Relaxed point defects in Sc2Ni3Ru (P63/mmc)

Each is one defect in a periodic cell, named by the atoms that it adds and removes. Nearby atoms may have rearranged, and its site needn't be the most stable one. Unless it was free, the lattice is the bulk crystal's, which may come from another functional.

One Ni vacancy (Ni23Ru8Sc16, net moment 2.5 μB), relaxed in r2SCAN:
47
Lattice="-4.8367 0 8.3398 -4.8367 0 -8.3398 4.8367 -8.3775 0" pbc="T T T"
Ni -1.215 -7.663 -6.255
Ni -2.418 -5.604 -6.255
Ni -3.647 -3.492 -6.255
Ni -4.835 -1.418 -6.255
Sc -0.006 -5.582 -4.721
Sc -2.418 -1.398 -4.721
Ru 0.013 -8.369 -4.174
Ru -2.418 -4.197 -4.16
Sc -2.418 -6.977 -3.609
Sc -4.833 -2.796 -3.601
Ni 0 -6.965 -2.085
Ni -3.642 -4.9 -2.065
Ni -1.195 -4.9 -2.065
Ni 1.195 -4.9 -2.105
Ni -6.061 -0.712 -2.093
Ni -3.613 -0.712 -2.076
Ni -1.224 -0.712 -2.076
Ni -2.418 -2.794 -2.04
Sc -2.418 -6.988 -0.583
Sc 2.418 -6.977 -0.561
Sc -4.84 -2.796 -0.568
Sc 0.003 -2.796 -0.568
Ru -4.824 -8.369 0.004
Ru -0.013 -8.369 0.004
Ru -2.418 -4.195 0.06
Sc -4.843 -5.582 0.551
Sc 0.006 -5.582 0.551
Sc -7.255 -1.398 0.551
Sc -2.418 -1.383 0.557
Ni -3.587 -7.661 2.085
Ni -1.25 -7.661 2.085
Ni 1.215 -7.663 2.085
Ni -6.026 -3.492 2.085
Ni -3.633 -3.487 2.085
Ni -1.204 -3.487 2.085
Ni -4.839 -1.418 2.085
Sc 0.006 -5.582 3.619
Sc -2.418 -1.383 3.613
Ru -2.418 -4.195 4.11
Ru -0.013 -8.369 4.166
Sc -4.84 -2.796 4.738
Sc -2.418 -6.988 4.753
Ni -1.195 -4.9 6.235
Ni -2.418 -2.794 6.21
Ni -3.613 -0.712 6.246
Ni 0 -6.965 6.255
Ru -2.418 -4.197 8.33

One Sc vacancy (Ni24Ru8Sc15, net moment 6 μB), relaxed in r2SCAN:
47
Lattice="-4.8367 0 8.3398 -4.8367 0 -8.3398 4.8367 -8.3775 0" pbc="T T T"
Ni -1.249 -7.729 -6.243
Ni -2.481 -5.599 -6.241
Ni -3.661 -3.471 -6.213
Ni -4.837 -1.432 -6.212
Sc 0 -5.594 -5.182
Sc -2.427 -1.389 -4.743
Ru -2.413 -4.188 -4.168
Ru 0 -8.371 -4.149
Sc -2.337 -6.96 -3.57
Sc -4.837 -2.759 -3.495
Ni -3.642 -4.898 -2.128
Ni -1.187 -4.904 -2.092
Ni 1.187 -4.904 -2.092
Ni -2.42 -2.768 -2.088
Ni -1.229 -0.702 -2.12
Ni 0 -6.956 -2.038
Ni -6.066 -0.701 -2.04
Ni -3.607 -0.701 -2.04
Sc 0 -2.784 -0.573
Sc -2.736 -6.805 -0.405
Sc 2.736 -6.805 -0.405
Sc -4.837 -3.176 -0.371
Ru 0 -8.37 -0.015
Ru -2.338 -4.153 0.018
Ru 2.338 -4.153 0.018
Ru 0 -0.088 0.008
Sc 0 -5.613 0.503
Sc -7.228 -1.382 0.493
Sc -2.445 -1.382 0.493
Ni -3.588 -7.729 2.097
Ni -1.226 -7.671 2.059
Ni 1.226 -7.671 2.059
Ni -2.356 -5.599 2.099
Ni -1.176 -3.471 2.126
Ni -6.072 -3.432 2.095
Ni -3.602 -3.432 2.095
Ni -4.837 -1.414 2.054
Sc 0 -5.584 3.609
Sc -2.41 -1.389 3.596
Ru -4.837 -0.005 4.147
Ru -2.424 -4.188 4.172
Sc -4.837 -2.859 4.691
Sc -2.5 -6.96 4.769
Ni 0 -6.965 6.178
Ni -1.195 -4.898 6.212
Ni -3.608 -0.702 6.22
Ni -2.417 -2.768 6.252

One Ru vacancy (Ni24Ru7Sc16, net moment 2.3 μB), relaxed in r2SCAN:
47
Lattice="-4.8367 0 8.3398 -4.8367 0 -8.3398 4.8367 -8.3775 0" pbc="T T T"
Ni -2.41 -5.611 -6.274
Ni -3.644 -3.471 -6.27
Ni -1.225 -7.672 -6.249
Ni -4.837 -1.419 -6.243
Sc 0 -5.564 -4.738
Sc -2.405 -1.41 -4.698
Ru -2.428 -4.189 -4.17
Ru -4.837 -0.007 -4.202
Sc -2.405 -6.967 -3.642
Sc -4.837 -2.799 -3.599
Ni 0 -6.967 -2.097
Ni -3.644 -4.907 -2.07
Ni -1.195 -4.896 -2.083
Ni 1.195 -4.896 -2.083
Ni -2.41 -2.767 -2.066
Ni -6.068 -0.701 -2.079
Ni -3.605 -0.701 -2.079
Ni -1.225 -0.705 -2.091
Sc -2.421 -6.986 -0.613
Sc 2.421 -6.986 -0.613
Sc 0 -2.784 -0.592
Sc -4.837 -2.79 -0.545
Ru -2.418 -4.189 0
Ru 2.418 -4.189 0
Ru -4.837 0 0
Sc 0 -5.588 0.545
Sc -4.837 -5.593 0.592
Sc -7.258 -1.392 0.613
Sc -2.416 -1.392 0.613
Ni -3.611 -7.672 2.091
Ni -1.231 -7.677 2.079
Ni 1.231 -7.677 2.079
Ni -2.427 -5.611 2.066
Ni -6.032 -3.481 2.083
Ni -3.642 -3.481 2.083
Ni -1.193 -3.471 2.07
Ni -4.837 -1.41 2.097
Sc 0 -5.579 3.599
Sc -2.432 -1.41 3.642
Ru 0 -8.37 4.202
Ru -2.409 -4.189 4.17
Sc -2.432 -6.967 4.698
Sc -4.837 -2.813 4.738
Ni 0 -6.958 6.243
Ni -3.611 -0.705 6.249
Ni -1.193 -4.907 6.27
Ni -2.427 -2.767 6.274
